Relaxed surfaces of BaAgP (P63/mmc)

Miller indices refer to the conventional cell with roughly a = 4.5 Å, c = 8.8 Å. A slab's termination, or an adsorbate's site, needn't be the most stable one. Unless it was free, the lattice is the bulk crystal's, which may come from another functional.

A (10-12) slab (10 Ag, 10 Ba and 10 P atoms), relaxed in r2SCAN+rVV10:
30
Lattice="4.4833 0 0 0 11.7829 0 0 0 28.4542" pbc="T T F"
P 2.242 0.874 8.147
Ba 0 3.081 8.147
Ag 0 6.387 8.112
Ba 2.242 9.312 8.485
P 2.242 5.956 8.84
Ag 0 11.71 8.852
Ag 2.242 4.08 10.685
P 0 9.908 10.786
Ba 2.242 0.745 11.308
Ba 0 6.605 11.382
P 0 3.32 11.731
Ag 2.242 9.114 11.807
Ag 0 1.601 13.684
P 2.242 7.466 13.779
Ba 2.242 4.107 14.227
Ba 0 9.998 14.227
P 2.242 0.748 14.675
Ag 0 6.612 14.77
Ag 2.242 10.882 16.647
P 0 4.894 16.723
Ba 0 1.609 17.073
Ba 2.242 7.469 17.146
P 0 10.088 17.668
Ag 2.242 4.133 17.769
P 2.242 2.257 19.614
Ag 0 8.286 19.602
Ba 2.242 10.684 19.969
Ag 0 1.826 20.342
Ba 0 5.132 20.308
P 2.242 7.34 20.307

A (11-24) slab (14 Ag, 14 Ba and 14 P atoms), relaxed in r2SCAN+rVV10:
42
Lattice="7.7653 0 0 0 12.607 0 0 0 25.2546" pbc="T T F"
Ba 3.777 4.626 7.898
Ba 3.989 10.929 7.898
P 2.625 1.762 8.104
P 5.141 8.065 8.104
Ag 4.99 1.284 8.257
Ag 2.776 7.588 8.257
Ba 0.017 3.038 9.411
Ag 6.395 6.234 9.357
Ba 7.748 9.342 9.411
Ag 1.37 12.537 9.357
P 1.176 6.213 9.482
P 6.59 12.516 9.482
P 5.155 4.584 10.936
P 2.61 10.888 10.936
Ag 2.552 4.621 10.974
Ag 5.214 10.925 10.974
Ba 3.827 1.485 11.207
Ba 3.938 7.789 11.207
P 1.237 3.078 12.627
Ag 6.447 3.078 12.627
Ba 0 6.23 12.627
Ag 1.318 9.381 12.627
P 6.528 9.381 12.627
Ba 0 12.533 12.627
Ba 3.827 4.67 14.048
Ba 3.938 10.974 14.048
Ag 2.552 1.534 14.281
P 5.155 1.571 14.319
Ag 5.214 7.838 14.281
P 2.61 7.875 14.319
Ba 0.017 3.118 15.844
P 6.59 6.247 15.773
Ba 7.748 9.421 15.844
P 1.176 12.55 15.773
Ag 1.37 6.226 15.897
Ag 6.395 12.529 15.897
Ag 4.99 4.872 16.998
Ag 2.776 11.175 16.998
P 2.625 4.394 17.151
P 5.141 10.698 17.151
Ba 3.777 1.53 17.356
Ba 3.989 7.834 17.356

A (10-11) slab (16 Ag, 16 Ba and 16 P atoms), relaxed in r2SCAN+rVV10:
48
Lattice="8.9666 0 0 2.2416 9.6753 0 0 0 30.0252" pbc="T T F"
Ba 8.965 0.077 8.204
Ag 4.499 6.927 8.526
Ag 8.898 6.968 8.51
P 6.703 6.367 9.29
P 2.218 6.807 9.33
Ba 4.52 3.835 9.567
Ba 8.97 3.98 9.741
P 6.808 1.55 10.037
P 2.169 1.558 10.028
Ag 4.484 0.945 11.008
Ag 8.973 0.977 11.324
Ba 4.54 8.171 11.507
Ba 8.913 8.17 11.52
Ag 6.707 5.517 11.726
Ag 2.264 5.599 11.671
P 4.467 5.046 12.858
P 8.981 5.069 12.879
Ba 2.284 2.494 13.214
Ba 6.685 2.476 13.228
P 6.725 9.617 13.545
P 2.243 9.584 13.615
Ag 4.501 9.098 14.763
Ag 8.949 9.108 14.782
Ba 2.24 6.567 15.003
Ba 6.727 6.552 15.022
Ag 8.984 4.01 15.243
Ag 4.465 4.021 15.262
P 6.724 3.535 16.41
P 2.241 3.501 16.48
Ba 4.441 0.949 16.812
Ba 9.006 0.967 16.797
P 8.952 8.05 17.147
P 4.499 8.073 17.167
Ag 2.259 7.601 18.3
Ag 6.703 7.519 18.354
Ba 4.426 4.948 18.518
Ba 9.02 4.949 18.505
Ag 6.719 2.466 18.701
Ag 2.241 2.498 19.018
P 4.556 1.885 19.997
P 8.883 1.894 19.988
Ba 8.963 9.138 20.284
Ba 4.446 9.283 20.458
P 6.748 6.311 20.695
P 2.263 6.752 20.736
Ag 4.467 6.191 21.499
Ag 9.035 6.15 21.515
Ba 6.726 3.366 21.821

A (10-13) slab (20 Ag, 20 Ba and 20 P atoms), relaxed in r2SCAN+rVV10:
60
Lattice="8.9666 0 0 2.2416 14.636 0 0 0 27.5548" pbc="T T F"
Ba 8.965 2.977 8.009
Ag 4.484 5.338 8.284
Ag 8.966 6.062 8.354
P 2.19 5.183 8.955
P 6.778 5.18 8.956
Ba 2.29 8.558 9.211
Ba 6.676 8.558 9.211
P 2.238 11.937 9.552
P 6.729 11.886 9.554
Ag 8.977 10.832 10.018
Ag 4.473 10.872 10.032
Ba 4.526 14.113 10.095
Ba 8.926 14.101 10.095
Ag 6.63 2.948 10.355
Ag 2.337 2.952 10.353
P 8.967 1.911 10.957
P 4.483 2.028 11.284
P 8.969 8.634 11.524
Ba 4.482 5.321 11.555
Ba 8.968 5.288 11.579
P 4.481 8.678 11.579
Ag 2.239 7.663 12.424
Ag 6.728 7.661 12.419
Ba 2.238 11.113 12.613
Ba 6.729 11.101 12.62
Ag 2.242 14.525 12.605
Ag 6.725 14.521 12.671
P 4.479 13.555 13.504
P 8.971 13.557 13.508
Ba 2.242 2.276 13.777
Ba 6.725 2.276 13.777
P 6.721 5.631 14.047
P 2.246 5.633 14.051
Ag 8.966 4.667 14.883
Ba 4.487 8.075 14.942
Ba 8.963 8.087 14.934
Ag 4.483 4.663 14.95
Ag 4.486 11.525 15.131
Ag 8.964 11.527 15.136
P 2.244 10.51 15.976
P 6.723 10.554 16.031
Ba 2.242 13.867 15.999
Ba 6.724 13.9 15.976
P 8.967 2.524 16.271
P 4.483 2.641 16.598
Ag 2.146 1.6 17.201
Ag 6.82 1.604 17.2
Ba 2.199 5.075 17.46
Ba 6.765 5.087 17.46
Ag 2.252 8.317 17.523
Ag 6.715 8.356 17.537
P 4.487 7.252 18.002
P 8.963 7.302 18.001
Ba 4.435 10.63 18.344
Ba 9.015 10.63 18.344
P 4.535 14.005 18.6
P 8.914 14.008 18.599
Ag 6.725 13.127 19.201
Ag 2.241 13.85 19.271
Ba 4.484 1.575 19.546
